Relaxed crystal structures

K2NpO4 (I4/mmm), relaxed in r2SCAN+U:
{"group": "I4/mmm", "cell": {"a": 4.314, "c": 13.106}, "sites": [["K", "4e", 0, 0, 0.3506], ["Np", "2a", 0, 0, 0], ["O", "4c", 0, 0.5, 0], ["O", "4e", 0, 0, 0.1451]]}

CaNpO4 (C2/m), relaxed in r2SCAN+U:
{"group": "C2/m", "cell": {"a": 6.414, "b": 4.117, "c": 6.23, "beta": 111.52}, "sites": [["Ca", "2a", 0, 0, 0], ["Np", "2d", 0, 0.5, 0.5], ["O", "4i", 0.145, 0, 0.4131], ["O", "4i", 0.3988, 0, 0.165]]}

CdNpO4 (Cmmm), relaxed in r2SCAN+U:
{"group": "Cmmm", "cell": {"a": 7.048, "b": 6.837, "c": 3.498}, "sites": [["Np", "2a", 0, 0, 0], ["Cd", "2c", 0.5, 0, 0.5], ["O", "4h", 0.1813, 0, 0.5], ["O", "4i", 0, 0.2804, 0]]}

NaNpO4 (Cmmm), relaxed in r2SCAN+U:
{"group": "Cmmm", "cell": {"a": 7.191, "b": 6.862, "c": 3.461}, "sites": [["Np", "2a", 0, 0, 0], ["Na", "2c", 0.5, 0, 0.5], ["O", "4h", 0.1733, 0, 0.5], ["O", "4i", 0, 0.2644, 0]]}

NaNpO4 (C2/m), relaxed in r2SCAN+U:
{"group": "C2/m", "cell": {"a": 7.235, "b": 6.85, "c": 3.493, "beta": 93.45}, "sites": [["Np", "2a", 0, 0, 0], ["Na", "2d", 0, 0.5, 0.5], ["O", "4i", 0.1739, 0, 0.4569], ["O", "4g", 0, 0.2663, 0]]}

HgNpO4 (Cmmm), relaxed in r2SCAN+U:
{"group": "Cmmm", "cell": {"a": 6.682, "b": 7.621, "c": 3.671}, "sites": [["Np", "2a", 0, 0, 0], ["Hg", "2c", 0.5, 0, 0.5], ["O", "4h", 0.1981, 0, 0.5], ["O", "4i", 0, 0.2367, 0]]}

CaNpO4 (Cmmm), relaxed in r2SCAN+U:
{"group": "Cmmm", "cell": {"a": 7.233, "b": 6.88, "c": 3.511}, "sites": [["Np", "2a", 0, 0, 0], ["Ca", "2c", 0.5, 0, 0.5], ["O", "4h", 0.1772, 0, 0.5], ["O", "4i", 0, 0.2776, 0]]}

NaNpSbO6 (P312), relaxed in r2SCAN:
{"group": "P312", "cell": {"a": 5.438, "c": 5.021}, "sites": [["Na", "1a", 0, 0, 0], ["Sb", "1d", "1/3", "2/3", 0.5], ["Np", "1f", "2/3", "1/3", 0.5], ["O", "6l", 0.3598, 0.9885, 0.2847]]}

HgNpO4 (Immm), relaxed in r2SCAN+U:
{"group": "Immm", "cell": {"a": 6.699, "b": 8.961, "c": 3.667}, "sites": [["Np", "2a", 0, 0, 0], ["Hg", "2d", 0.5, 0, 0.5], ["O", "4f", 0.7038, 0.5, 0], ["O", "4g", 0, 0.1981, 0]]}
